Relaxed structures from a DFT study of interstitial O in ScAl7N8 (Cm)

They can include metastable forms and reference structures, such as a clean host or a free molecule. Learned potentials proposed many of the starting structures, and made any amorphous part.

A periodic cell (Al28N32OSc4, charge -2), relaxed in r2SCAN:
65
Lattice="-5.0116 6.3218 5.4805 5.0116 6.3218 -5.4805 -5.0257 6.3218 -5.484" pbc="T T T"
Al -0.016 11.027 -8.242
N -0.655 9.45 -7.467
Al -2.585 9.366 -7.287
Al 2.49 9.491 -7.305
Al -2.452 12.609 -7.291
N -0.54 12.62 -7.275
Al -2.51 15.78 -7.308
O -4.149 8.053 -6.399
N 1.937 6.298 -5.454
Sc -4.967 6.424 -5.52
Al -4.983 9.362 -5.52
Sc -0.161 9.497 -5.492
N 1.956 9.461 -5.48
N -2.936 12.655 -5.464
Al -4.978 15.81 -5.477
N -3.029 15.774 -5.461
N -2.759 9.61 -5.364
Al -2.478 7.874 -4.6
N -5.541 14.278 -4.572
N -0.575 7.775 -4.497
Al 2.468 7.901 -4.521
N -5.613 10.9 -4.516
Al -2.386 11.154 -4.477
N -0.512 11.211 -4.46
Al -2.45 14.205 -4.509
N -5.603 17.298 -4.527
N -5.735 7.985 -4.396
N -3.134 4.723 -2.751
N -3.106 7.9 -2.761
Al -5.001 11.006 -2.755
Al -5.012 14.219 -2.772
N 1.923 4.714 -2.709
Al 0.006 4.763 -2.75
Al -5.025 7.899 -2.717
Al 0.017 7.874 -2.74
N 1.908 7.863 -2.685
N -3.101 11.049 -2.717
Al 0.048 11.078 -2.715
N -3.109 14.22 -2.721
N -0.646 6.328 -1.958
N -0.676 3.284 -1.889
Al -2.527 6.299 -1.889
N -5.641 9.466 -1.898
Al -2.444 9.477 -1.869
N -5.531 12.616 -1.859
N -0.695 12.575 -1.945
N -0.526 9.469 -1.85
Al -7.451 12.637 -1.847
Al -2.54 12.629 -1.82
Sc 0.017 6.247 -0.029
N -3.002 6.293 -0.039
Sc -4.982 9.444 0.032
N -2.911 9.467 -0.045
N -7.844 12.527 0.015
Al -5.02 12.616 0.006
Al -4.945 6.343 0.054
Al -2.39 7.886 0.84
Al -2.48 4.681 0.923
Al -2.452 11.035 0.939
Al -7.455 11.016 0.954
N -5.572 11.119 0.973
N -5.578 7.805 1.051
N -2.95 7.822 2.568
N -3.058 4.722 2.759
Al -4.916 7.891 2.901

A periodic cell (Al56N64OSc8), relaxed in r2SCAN:
129
Lattice="-10.0372 -6.3218 -0.0035 10.0372 -6.3218 0.0035 0.0141 -6.3218 10.9645" pbc="T T T"
Al 0.019 -9.483 0.026
N 1.975 -9.483 0.017
Sc 4.993 -9.483 0.003
Al -5.003 -6.317 0.025
N -3.055 -6.323 0.025
Sc -0.016 -6.319 0.006
Al 5.034 -6.326 0.028
N 6.982 -6.321 0.028
Sc 10.021 -6.325 0.009
N -2.976 -3.161 0.007
Al 0.011 -3.161 0.039
N 1.968 -3.161 0.021
Sc 4.998 -3.161 0.003
Al -2.478 -11.053 0.934
Al 2.542 -11.075 0.95
Al -7.504 -7.881 0.935
Al -2.478 -7.912 0.934
Al 2.542 -7.89 0.949
Al 2.533 -4.763 0.938
N -0.595 -10.973 0.979
N -0.594 -7.993 0.978
Al 7.542 -7.915 0.955
N -5.625 -7.8 0.97
N 4.425 -7.81 0.997
N -5.613 -4.833 0.994
N 4.412 -4.844 0.973
Al -2.495 -4.728 0.951
N -0.616 -4.647 0.989
N -0.616 -1.675 0.989
N -3.096 -11.087 2.727
Al 0.028 -11.048 2.737
N -8.157 -7.891 2.731
Al -5.018 -7.892 2.73
N -3.096 -7.879 2.727
Al 0.028 -7.918 2.736
Al 10.023 -7.907 2.748
N 1.88 -4.753 2.734
Al 5.02 -4.753 2.734
Al -0.014 -4.737 2.744
N 1.932 -11.052 2.756
N 1.932 -7.914 2.756
Al 5.032 -7.882 2.76
N 6.944 -7.885 2.774
Al -5.006 -4.762 2.757
N -3.094 -4.759 2.77
N -5.709 -9.483 3.531
N -0.624 -9.483 3.496
Al 2.494 -12.646 3.638
Al -7.565 -9.483 3.567
Al -2.508 -9.483 3.563
N -5.658 -6.333 3.551
Al 2.494 -6.321 3.638
N 4.38 -6.312 3.554
N -0.636 -3.161 3.556
Al -2.452 -12.629 3.661
N -0.54 -12.633 3.667
Al 2.55 -9.483 3.67
N 4.475 -9.483 3.669
Al 7.511 -9.483 3.652
Al -2.452 -6.337 3.661
N -0.54 -6.332 3.667
O -3.733 -9.479 4.915
Al -5.453 -9.483 5.431
Al 0.048 -12.658 5.507
Sc -5.017 -12.624 5.485
N -2.935 -12.631 5.502
N 1.979 -12.645 5.49
Sc -10.01 -9.483 5.474
N -7.903 -9.483 5.464
Sc -0.117 -9.483 5.479
N 2.012 -9.483 5.483
Al 5.033 -9.483 5.513
N 6.99 -9.483 5.504
Sc -5.017 -6.343 5.485
N -2.934 -6.335 5.502
Al 0.048 -6.307 5.507
N 1.979 -6.321 5.49
N -2.495 -9.483 5.739
Al -2.467 -14.222 6.428
Al 7.57 -11.066 6.431
Al 2.527 -11.04 6.423
Al 2.527 -7.926 6.423
Al 2.51 -14.199 6.454
N -0.578 -14.149 6.469
Al -2.35 -11.175 6.539
N -0.488 -11.207 6.521
Al -7.527 -11.088 6.451
N -5.661 -10.987 6.491
N 4.424 -10.979 6.463
N -5.662 -7.978 6.491
N 4.423 -7.987 6.463
Al -2.349 -7.791 6.539
N -0.487 -7.758 6.52
N -0.578 -4.816 6.469
N -3.081 -14.238 8.238
Al 0.014 -14.207 8.242
N -8.12 -11.079 8.25
Al -4.988 -11.04 8.227
Al 5.042 -11.048 8.226
N 6.956 -11.05 8.241
Al -4.988 -7.926 8.226
Al 5.042 -7.917 8.226
Al 0.014 -4.759 8.242
N 1.917 -14.208 8.254
N -3.08 -11.067 8.277
Al 0.073 -11.09 8.268
N 1.967 -11.079 8.259
N -3.08 -7.899 8.276
Al 0.073 -7.875 8.268
N 1.967 -7.886 8.259
N -0.635 -12.648 9.043
N -5.65 -9.483 9.024
N 4.404 -9.483 9.029
N -0.635 -6.318 9.043
Al -2.447 -15.805 9.14
N -0.532 -15.805 9.147
Al 2.502 -15.805 9.127
N 4.5 -12.651 9.143
Al -7.448 -12.639 9.145
N -5.537 -12.637 9.14
Al 2.589 -12.649 9.149
Al 2.525 -9.483 9.135
Al -2.519 -12.656 9.151
Al 7.518 -12.632 9.154
Al -2.435 -9.483 9.152
N -0.514 -9.483 9.153
N -2.954 -15.805 10.961
N 2.068 -12.651 10.963
N -7.969 -12.636 10.96

A periodic cell (Al28N32OSc4), relaxed in r2SCAN:
65
Lattice="-5.0116 6.3218 5.4805 5.0116 6.3218 -5.4805 -5.0257 6.3218 -5.484" pbc="T T T"
Al 0.021 11.059 -8.21
N -0.651 9.498 -7.435
Al -2.528 9.503 -7.347
Al -2.453 12.697 -7.278
N -0.538 12.665 -7.311
Al -2.539 15.827 -7.326
Al 0.022 6.341 -5.451
N 1.968 6.48 -5.457
Al -4.99 9.501 -5.47
N -3.044 9.499 -5.502
Sc -0.02 9.507 -5.497
N 2.048 9.52 -5.502
N -2.977 12.668 -5.482
Al -5.019 15.818 -5.46
N -3.059 15.821 -5.466
Al -2.471 7.885 -4.61
Al -2.479 11.095 -4.568
N -0.598 7.839 -4.511
N -5.615 8.022 -4.508
Al 2.548 8.01 -4.533
N -5.611 10.98 -4.503
N -0.603 11.173 -4.506
Al -2.495 14.222 -4.526
N -5.607 14.326 -4.483
N -5.632 17.316 -4.492
N -3.096 7.866 -2.855
Al -4.988 7.937 -2.75
N -3.087 11.051 -2.776
N -3.096 4.731 -2.735
Al -0.001 4.789 -2.742
N 1.918 4.808 -2.69
Al 0.011 7.9 -2.748
N 1.921 7.918 -2.725
Al -4.99 11.051 -2.745
Al 0.004 11.098 -2.745
N -3.09 14.249 -2.718
Al -4.987 14.255 -2.726
Al -2.459 9.425 -1.965
N -5.675 9.496 -1.961
Al -2.528 6.333 -1.869
N -0.645 6.349 -1.939
N -0.646 12.651 -1.934
Al -2.446 3.174 -1.834
N -0.526 3.179 -1.835
N -0.553 9.499 -1.829
Al -7.458 12.635 -1.838
Al -2.529 12.644 -1.839
N -5.539 12.651 -1.831
N -3.097 8.862 -0.301
O -3.187 10.345 -0.151
Sc 0 0.03 -0.011
Al -4.986 6.346 0.027
N -3.037 6.257 -0.001
Sc -0.013 6.331 -0.009
Sc -5.075 9.488 -0.017
N -7.978 12.641 -0.043
Al -2.464 4.714 0.936
Al -7.496 11.099 0.94
N -5.64 7.807 0.998
Al -2.437 7.762 0.998
N -5.633 11.195 0.996
Al -2.423 11.353 1.069
N -3.094 4.765 2.741
Al -5.01 7.89 2.74
N -3.091 7.89 2.759

A periodic cell (Al28N32OSc4, charge +1, atomic moments summing to 0.7 μB), relaxed in r2SCAN:
65
Lattice="-5.0116 6.3218 5.4805 5.0116 6.3218 -5.4805 -5.0257 6.3218 -5.484" pbc="T T T"
Al 0.049 11.032 -8.175
N -0.635 9.466 -7.409
Al -2.518 9.468 -7.317
Al -2.444 12.648 -7.313
N -0.537 12.633 -7.31
N -2.941 6.327 -5.483
Al -5.015 9.488 -5.475
N -3.085 9.482 -5.495
Sc 0.002 9.467 -5.48
N 2.08 9.56 -5.484
Sc -5.012 12.631 -5.489
N -2.944 12.635 -5.491
Al -4.957 15.767 -5.46
Al -0.338 6.375 -5.429
N -3.029 15.802 -5.446
N 1.528 6.794 -5.202
Al -2.474 11.045 -4.591
Al -2.459 14.207 -4.557
Al -2.559 7.927 -4.513
N -5.621 7.983 -4.495
N -5.606 10.97 -4.497
N -0.593 11.142 -4.514
N -5.591 14.297 -4.492
N -5.515 17.246 -4.465
N -0.708 7.888 -4.433
Al 2.574 8.153 -4.386
N 1.95 4.754 -2.754
N -3.083 11.007 -2.783
Al 0.056 11.048 -2.766
N -3.072 4.716 -2.7
Al 0.028 4.766 -2.746
Al -4.999 7.909 -2.717
N -3.112 7.908 -2.704
Al 0.004 7.897 -2.715
Al -4.997 11.04 -2.74
Al -4.99 14.223 -2.727
N -3.067 14.21 -2.717
N 1.921 7.933 -2.646
Al -2.381 12.581 -2.091
N -0.54 12.638 -1.999
N -0.621 6.321 -1.939
N -5.645 9.482 -1.936
Al -7.502 12.646 -1.856
Al -2.421 3.154 -1.822
N -0.514 3.157 -1.841
Al -2.507 6.317 -1.84
Al -7.519 9.516 -1.795
Al -2.438 9.465 -1.833
N -0.525 9.496 -1.804
N -5.58 12.633 -1.836
O -2.517 12.216 -0.24
Al -4.992 6.319 0.02
N -3.04 6.325 0.008
N -2.941 9.425 -0.007
Sc -5.015 9.493 -0.002
Sc -0.031 12.622 -0.015
Al -2.452 4.779 0.942
Al -2.448 7.875 0.933
N -5.598 7.814 0.97
Al -2.324 10.815 1.022
Al -7.527 11.063 0.972
N -5.643 11.144 0.997
N -3.064 4.745 2.748
Al -4.954 7.904 2.714
N -3.061 7.898 2.735

A periodic cell (Al28N32OSc4, charge -1, atomic moments summing to 0.8 μB), relaxed in r2SCAN:
65
Lattice="-5.0116 6.3218 5.4805 5.0116 6.3218 -5.4805 -5.0257 6.3218 -5.484" pbc="T T T"
Al 0.039 10.986 -8.278
N -0.618 9.447 -7.441
Al -2.404 12.602 -7.355
N -0.503 12.594 -7.392
Al -2.507 9.436 -7.342
Al 0.079 6.324 -5.473
N -3.032 9.432 -5.493
Sc 0.037 9.435 -5.513
N 2.105 9.446 -5.531
Al -4.986 9.467 -5.496
N -2.788 12.532 -5.536
Al -0.038 12.562 -5.509
Sc -4.894 12.756 -5.478
O -4.001 14.767 -5.493
Al -2.456 14.221 -4.661
N -5.574 7.934 -4.579
Al -2.443 7.859 -4.575
Al 2.587 7.886 -4.588
N -5.573 10.995 -4.584
Al -2.428 11.006 -4.58
N -0.56 7.792 -4.502
N -0.559 11.068 -4.511
N -5.667 17.219 -4.523
N -5.946 14.126 -4.363
N -3.054 4.699 -2.776
N -3.06 7.849 -2.781
Al -4.946 7.853 -2.823
N 1.978 7.868 -2.772
Al -4.967 11.038 -2.822
N -3.082 11.044 -2.791
Al 0.032 11.021 -2.754
Al -5.026 14.193 -2.769
N -3.086 14.204 -2.8
N 1.957 4.713 -2.731
Al 0.066 4.755 -2.697
Al 0.047 7.884 -2.722
N -5.51 9.438 -2.086
N -0.632 12.585 -1.957
Al -2.432 3.121 -1.887
N -0.527 3.137 -1.861
N -0.605 6.318 -1.902
Al -7.397 9.462 -1.937
Al -2.528 9.455 -1.916
N -0.638 9.466 -1.893
Al -2.507 12.618 -1.903
Al -2.497 6.287 -1.845
Al -7.442 12.596 -1.841
N -5.523 12.592 -1.821
Sc -5.114 9.465 -0.052
N -7.311 9.629 -0.085
N -3.129 6.231 -0.049
Al -0.513 9.297 0.029
N -2.931 9.435 -0.046
Sc 0.017 12.545 -0.033
N -7.941 12.617 -0.016
N -3.006 12.629 -0.035
Al -2.433 4.715 0.879
Al -2.531 11.029 0.925
N -5.507 7.738 0.97
Al -2.716 7.792 0.961
Al -7.333 11.142 0.953
N -5.451 11.201 1.022
N -3.051 4.716 2.711
Al -5.013 7.839 2.751
N -3.142 7.838 2.821

A periodic cell (Al28N32OSc4, charge +2, net moment 2 μB), relaxed in HSE06:
65
Lattice="-5.0116 6.3218 5.4805 5.0116 6.3218 -5.4805 -5.0257 6.3218 -5.484" pbc="T T T"
Al 0.062 11.043 -8.159
N -0.637 9.473 -7.405
Al -2.521 9.439 -7.281
Al -2.431 12.64 -7.29
N -0.524 12.64 -7.299
Al -4.972 9.504 -5.479
N -3.049 9.47 -5.468
Sc 0.013 9.46 -5.479
N 2.087 9.459 -5.469
Sc -5.021 12.639 -5.482
N -2.955 12.64 -5.482
Al -4.972 15.776 -5.479
N -3.049 15.809 -5.468
N 2.312 6.318 -5.023
Al -2.464 11.051 -4.595
Al -2.464 14.228 -4.595
N -0.627 7.831 -4.481
Al -2.51 7.947 -4.478
N -5.492 7.993 -4.478
N -5.622 10.963 -4.519
N -0.588 11.136 -4.506
N -5.622 14.316 -4.519
N -5.492 17.287 -4.477
Al 2.73 8.182 -4.321
Al -5.019 11.032 -2.764
N -3.093 11.018 -2.784
Al -5.019 14.247 -2.764
N -3.093 14.261 -2.784
N -3.066 4.717 -2.679
N 1.948 4.724 -2.671
Al 0.029 4.76 -2.735
Al -4.949 7.915 -2.679
N -3.065 7.918 -2.679
Al 0.029 7.876 -2.735
N 1.948 7.912 -2.671
Al 0.017 11.054 -2.748
Al -2.457 12.64 -2.194
N -0.602 6.318 -1.93
N -5.648 9.484 -1.925
Al -7.525 12.639 -1.939
N -5.64 12.64 -1.923
N -0.637 12.64 -1.911
Al -2.417 3.145 -1.819
N -0.517 3.156 -1.826
Al -2.484 6.318 -1.826
Al -7.533 9.518 -1.801
Al -2.417 9.491 -1.819
N -0.517 9.48 -1.826
O -3.494 12.64 -0.499
Al -4.993 6.317 0.03
N -3.041 6.318 0.012
Sc -4.999 9.498 0.002
N -2.925 9.498 0.011
Sc -9.958 12.64 -0.002
N -7.829 12.64 -0.014
Al -5.642 12.639 -0.037
Al -2.472 4.749 0.922
Al -2.472 7.887 0.922
N -5.599 7.821 0.974
Al -7.521 11.011 1.002
N -5.639 11.126 0.999
Al -2.281 10.775 1.159
N -3.102 4.736 2.73
Al -4.994 7.903 2.732
N -3.102 7.899 2.73

A periodic cell (Al28N32OSc4, charge +1, net moment 1 μB), relaxed in HSE06:
65
Lattice="-5.0116 6.3218 5.4805 5.0116 6.3218 -5.4805 -5.0257 6.3218 -5.484" pbc="T T T"
Al 0.063 11.032 -8.167
N -0.631 9.466 -7.399
Al -2.518 9.442 -7.29
Al -2.434 12.64 -7.294
N -0.52 12.64 -7.305
Sc -4.999 6.318 -5.468
Al -4.968 9.498 -5.471
N -3.037 9.469 -5.469
Sc 0.014 9.454 -5.473
N 2.086 9.457 -5.468
Sc -5.018 12.64 -5.484
N -2.952 12.64 -5.484
Al -4.968 15.781 -5.471
N -3.037 15.81 -5.469
N 2.351 6.318 -4.973
Al -2.458 11.055 -4.588
Al -2.457 14.225 -4.588
N -0.621 7.816 -4.486
Al -2.504 7.913 -4.502
N -5.491 8.012 -4.467
N -5.619 10.968 -4.522
N -0.579 11.138 -4.508
N -5.619 14.311 -4.522
N -5.491 17.267 -4.467
Al 2.701 8.099 -4.366
Al -5.017 11.032 -2.768
N -3.095 11.014 -2.796
Al -5.017 14.248 -2.768
N -3.095 14.265 -2.797
N -3.06 4.721 -2.687
N 1.949 4.717 -2.664
Al 0.031 4.757 -2.734
Al -4.949 7.925 -2.686
N -3.06 7.915 -2.687
Al 0.031 7.879 -2.735
N 1.949 7.919 -2.664
Al 0.005 11.067 -2.741
Al -2.528 12.64 -2.105
N -0.601 6.318 -1.931
N -5.642 9.492 -1.919
Al -7.525 12.64 -1.902
N -5.647 12.64 -1.933
N -0.676 12.64 -1.907
Al -2.424 3.145 -1.822
N -0.52 3.153 -1.826
Al -2.485 6.318 -1.829
Al -7.53 9.515 -1.81
Al -2.424 9.491 -1.822
N -0.52 9.482 -1.826
O -3.553 12.64 -0.527
Al -5.41 12.639 -0.057
Al -4.987 6.318 0.026
N -3.037 6.318 0.012
Sc -4.998 9.504 0.008
N -2.925 9.5 0.013
N -7.911 12.64 -0.015
Al -2.47 4.74 0.929
Al -2.471 7.896 0.929
N -5.59 7.819 0.972
Al -7.516 11.044 0.978
N -5.633 11.142 0.994
Al -2.31 10.858 1.115
N -3.107 4.743 2.737
Al -5.006 7.89 2.739
N -3.107 7.893 2.737

A periodic cell (Al28N32OSc4), relaxed in HSE06:
65
Lattice="-5.0116 6.3218 5.4805 5.0116 6.3218 -5.4805 -5.0257 6.3218 -5.484" pbc="T T T"
Al 0.024 11.102 -8.245
Al -2.504 9.534 -7.354
N -0.624 9.547 -7.426
Al -2.508 12.685 -7.392
N -0.596 12.685 -7.354
Al 0.032 6.352 -5.497
N 1.986 6.368 -5.501
Al -4.961 9.5 -5.495
N -3.033 9.505 -5.506
N 2.079 9.513 -5.511
Sc 0.007 9.554 -5.506
N -2.943 12.697 -5.523
Al -0.468 12.757 -5.454
N -3.097 15.884 -5.532
Al -2.449 7.925 -4.589
N -0.569 7.863 -4.557
Al 2.566 7.947 -4.583
Al -2.546 11.09 -4.552
N -5.587 8.022 -4.529
N -5.502 10.982 -4.514
N -0.664 11.184 -4.52
Al -2.625 14.326 -4.535
N -5.531 14.398 -4.506
N -5.587 17.375 -4.526
N -3.063 4.76 -2.794
Al 0.058 4.772 -2.807
N 1.949 4.78 -2.783
Al -4.989 7.948 -2.76
N -3.062 7.941 -2.762
Al 0.059 7.944 -2.803
N 1.951 7.951 -2.781
Al 0.031 11.136 -2.792
Al -4.972 11.074 -2.735
N -3.079 11.086 -2.733
Al -4.995 14.298 -2.73
N -3.115 14.289 -2.703
Al -2.386 6.337 -2.009
N -0.516 6.355 -2.031
N -0.61 12.687 -1.971
Al -2.423 3.206 -1.855
Al -7.524 9.526 -1.871
N -5.632 9.509 -1.937
Al -2.41 9.523 -1.864
N -0.505 9.528 -1.885
Al -7.448 12.692 -1.878
N -5.541 12.682 -1.865
Al -2.502 12.689 -1.873
N -0.508 3.209 -1.847
N -2.522 6.232 -0.123
N -7.95 12.685 -0.051
Sc -0.058 6.381 -0.036
Sc -4.956 9.455 -0.022
N -2.876 9.556 -0.041
Al 0.009 9.565 -0.022
O -3.762 6.965 0.237
Al -2.343 4.667 0.944
Al -2.398 8.013 0.934
Al -7.461 11.104 0.869
Al -2.436 11.111 0.897
N -5.572 11.153 0.909
N -5.811 7.962 1.03
N -3.058 4.8 2.694
Al -4.997 7.932 2.701
N -3.059 7.951 2.728
Sc -4.987 6.371 5.436

A periodic cell (Al28N32OSc4, charge -1, net moment 1 μB), relaxed in HSE06:
65
Lattice="-5.0116 6.3218 5.4805 5.0116 6.3218 -5.4805 -5.0257 6.3218 -5.484" pbc="T T T"
Al 0.022 11.104 -8.239
Al -2.514 9.509 -7.384
N -0.637 9.543 -7.43
Al -2.536 12.673 -7.399
N -0.646 12.661 -7.375
Al 0.031 6.336 -5.493
Sc -4.982 6.369 -5.514
N 1.986 6.373 -5.492
Al -4.941 9.482 -5.472
N -3.013 9.498 -5.515
N 2.081 9.512 -5.496
Sc 0.008 9.579 -5.513
N -2.947 12.692 -5.528
Al -0.513 12.831 -5.452
N -3.136 15.895 -5.532
Al -2.432 7.917 -4.591
N -0.553 7.874 -4.581
Al 2.575 7.948 -4.575
Al -2.539 11.099 -4.557
N -5.576 8.008 -4.508
N -5.457 10.935 -4.466
N -0.645 11.225 -4.526
Al -2.72 14.336 -4.518
N -5.508 14.383 -4.514
N -5.576 17.386 -4.517
N -3.058 4.768 -2.771
Al 0.05 4.767 -2.822
N 1.937 4.761 -2.789
N -3.04 7.938 -2.775
Al 0.07 7.949 -2.821
N 1.957 7.957 -2.78
Al 0.042 11.142 -2.796
Al -4.974 7.922 -2.725
Al -4.955 11.048 -2.701
N -3.062 11.093 -2.732
Al -5.023 14.29 -2.73
N -3.152 14.29 -2.659
N -0.489 6.365 -2.075
N -0.608 12.681 -1.95
Al -2.378 6.344 -1.938
N -5.62 9.486 -1.898
Al -2.396 9.525 -1.873
N -0.496 9.531 -1.91
Al -7.45 12.683 -1.887
N -5.546 12.667 -1.862
Al -2.5 12.693 -1.861
Al -2.422 3.208 -1.84
N -0.503 3.213 -1.818
Al -7.515 9.518 -1.847
N -2.296 6.178 -0.084
N -2.789 9.596 -0.055
N -7.933 12.678 -0.051
Sc -0.098 6.342 -0.049
O -3.98 7.354 -0.017
Sc -4.885 9.359 0.005
Al -0.03 9.564 -0.025
Al -2.444 7.911 0.825
Al -7.45 11.088 0.878
N -5.561 11.122 0.893
Al -2.422 11.12 0.902
Al -2.314 4.662 0.956
N -5.936 8.002 1.113
N -3.048 4.785 2.706
Al -5.023 7.932 2.71
N -3.079 7.922 2.685

A periodic cell (Al28N32OSc4, charge -2), relaxed in HSE06:
65
Lattice="-5.0116 6.3218 5.4805 5.0116 6.3218 -5.4805 -5.0257 6.3218 -5.484" pbc="T T T"
Sc -0.023 12.632 -10.953
Al -0.042 11.051 -8.239
N -0.691 9.483 -7.439
Al -2.562 15.805 -7.351
Al -2.575 9.482 -7.305
N -0.577 12.636 -7.317
Al -2.48 12.66 -7.288
N -3.186 15.805 -5.604
N -2.976 6.301 -5.459
Al 0.063 6.41 -5.504
N 2.007 6.353 -5.478
Sc 0.036 9.484 -5.545
N 2.099 9.482 -5.542
Sc -5.032 12.655 -5.472
N -2.973 12.666 -5.458
Al -4.959 9.483 -5.374
N -3.025 9.483 -5.423
Al 2.565 7.939 -4.564
Al -2.469 7.875 -4.53
N -0.586 7.873 -4.519
N -5.593 7.979 -4.454
N -5.594 10.987 -4.454
Al -2.471 11.091 -4.529
N -0.587 11.092 -4.517
N -5.674 14.317 -4.521
Al -2.417 14.314 -4.477
N -5.676 17.294 -4.52
Al 0.003 7.891 -2.753
N 1.915 7.888 -2.761
Al 0.003 11.075 -2.752
Al -5.053 14.236 -2.759
Al -0.001 4.749 -2.749
N -3.191 4.815 -2.681
N 1.92 4.767 -2.706
Al -5.014 7.924 -2.688
N -3.103 7.922 -2.712
Al -5.013 11.043 -2.688
N -3.102 11.045 -2.711
N -3.19 14.154 -2.683
Al -2.356 3.163 -2.006
N -0.635 6.331 -1.929
N -5.672 9.483 -1.874
N -0.599 9.482 -1.855
N -0.636 12.636 -1.93
Al -2.524 6.328 -1.843
Al -2.503 9.483 -1.803
Al -7.492 12.627 -1.807
Al -2.525 12.64 -1.844
N -5.589 12.652 -1.836
N -0.396 3.16 -1.68
Al -4.946 6.229 -0.025
N -3.002 6.291 0.004
N -3.041 9.484 0.017
Al -0.033 9.484 -0.011
Sc -5.159 9.48 0.133
Al -2.447 4.703 0.916
N -5.485 7.63 0.932
Al -2.535 7.911 0.944
Al -2.537 11.056 0.944
N -5.487 11.33 0.934
Al -7.432 10.977 1.004
O -6.66 9.485 1.752
N -3.096 4.756 2.719
Al -5.013 7.895 2.729
N -3.092 7.876 2.773

A periodic cell (Al28N32OSc4, charge -1, net moment 1 μB), relaxed in HSE06:
65
Lattice="-5.0116 6.3218 5.4805 5.0116 6.3218 -5.4805 -5.0257 6.3218 -5.484" pbc="T T T"
Sc -0.027 12.63 -10.941
Al -0.032 11.067 -8.215
N -0.659 9.483 -7.426
Al -2.522 15.805 -7.391
Al -2.54 9.483 -7.312
Al -2.464 12.662 -7.294
N -0.565 12.656 -7.302
N 2.106 9.482 -5.557
N -3.215 15.804 -5.632
N -2.971 6.329 -5.468
N 2.006 6.344 -5.466
Al 0.068 6.403 -5.485
Al -5.007 9.483 -5.457
N -3.063 9.483 -5.463
Sc 0.045 9.484 -5.528
N -2.971 12.636 -5.468
Sc -5.038 12.657 -5.461
Al 2.567 7.936 -4.572
Al -2.476 7.906 -4.537
N -0.59 7.874 -4.509
N -5.592 7.994 -4.477
N -5.593 10.972 -4.477
Al -2.476 11.059 -4.537
N -0.591 11.093 -4.509
Al -2.415 14.156 -4.46
N -5.674 14.308 -4.49
N -5.674 17.302 -4.49
N 1.925 7.892 -2.761
N -3.175 4.844 -2.677
Al 0.04 4.797 -2.734
N 1.937 4.769 -2.695
Al -5 7.931 -2.704
N -3.092 7.933 -2.717
Al 0.01 7.899 -2.744
Al -5 11.036 -2.705
N -3.091 11.033 -2.716
Al 0.01 11.067 -2.744
N -3.175 14.122 -2.676
Al -5.043 14.221 -2.736
Al -2.423 3.161 -2.033
N -0.625 6.347 -1.912
N -5.654 9.483 -1.87
N -0.624 12.619 -1.912
N -0.482 3.161 -1.829
Al -2.518 6.351 -1.825
Al -2.492 9.483 -1.797
N -0.57 9.483 -1.819
Al -7.474 12.626 -1.813
N -5.576 12.633 -1.823
Al -2.517 12.615 -1.824
Al -4.944 6.242 -0.004
N -3.006 6.301 0.014
N -3.029 9.484 0.026
Al -0.085 9.483 0.042
Sc -5.148 9.483 0.135
Al -2.446 4.708 0.907
N -5.491 7.645 0.974
Al -2.532 7.909 0.955
Al -7.426 11.131 1.021
Al -2.531 11.058 0.956
N -5.49 11.322 0.974
O -6.909 9.483 1.499
N -3.086 4.752 2.719
Al -4.971 7.847 2.746
N -3.074 7.875 2.785

A periodic cell (Al28N32OSc4, charge +2, net moment 2 μB), relaxed in DD-RSH-CAM:
65
Lattice="-5.0116 6.3218 5.4805 5.0116 6.3218 -5.4805 -5.0257 6.3218 -5.484" pbc="T T T"
Al 0.059 11.041 -8.162
N -0.637 9.471 -7.407
Al -2.521 9.442 -7.283
Al -2.429 12.64 -7.285
N -0.524 12.64 -7.299
Al -4.975 9.501 -5.474
N -3.051 9.472 -5.468
Sc 0.015 9.461 -5.479
N 2.091 9.459 -5.466
N -2.957 12.64 -5.481
Al -4.975 15.778 -5.474
N -3.05 15.807 -5.468
N 2.298 6.318 -5.024
Al -2.464 11.053 -4.594
Al -2.464 14.226 -4.594
N -0.628 7.834 -4.479
N -5.498 7.984 -4.48
Al -2.506 7.958 -4.474
N -5.62 10.961 -4.515
N -0.589 11.137 -4.507
N -5.62 14.318 -4.515
N -5.499 17.295 -4.48
Al 2.726 8.176 -4.324
Al -5.018 11.034 -2.762
N -3.091 11.022 -2.784
Al 0.016 11.055 -2.751
Al -5.018 14.245 -2.762
N -3.091 14.257 -2.783
N -3.069 4.714 -2.68
N 1.95 4.725 -2.674
Al 0.029 4.761 -2.735
Al -4.953 7.916 -2.681
N -3.069 7.921 -2.68
Al 0.029 7.874 -2.735
N 1.95 7.91 -2.674
Al -2.45 12.64 -2.2
Al -7.52 12.64 -1.955
N -0.605 6.318 -1.934
N -5.648 9.487 -1.926
N -5.641 12.64 -1.912
N -0.635 12.64 -1.907
Al -2.415 3.143 -1.818
N -0.517 3.155 -1.826
Al -2.488 6.318 -1.828
Al -7.532 9.515 -1.803
Al -2.415 9.492 -1.818
N -0.517 9.481 -1.826
O -3.473 12.64 -0.507
Al -4.992 6.318 0.032
N -3.039 6.318 0.011
Sc -0.001 6.318 0
Sc -4.997 9.497 0.002
N -2.92 9.498 0.014
Sc -9.936 12.64 -0.005
N -7.807 12.64 -0.016
Al -5.696 12.64 -0.025
Al -2.466 4.75 0.923
Al -2.466 7.886 0.923
N -5.601 7.82 0.974
Al -7.517 10.999 1.007
N -5.639 11.124 1.001
Al -2.285 10.782 1.157
N -3.104 4.735 2.73
Al -4.996 7.903 2.73
N -3.104 7.901 2.73
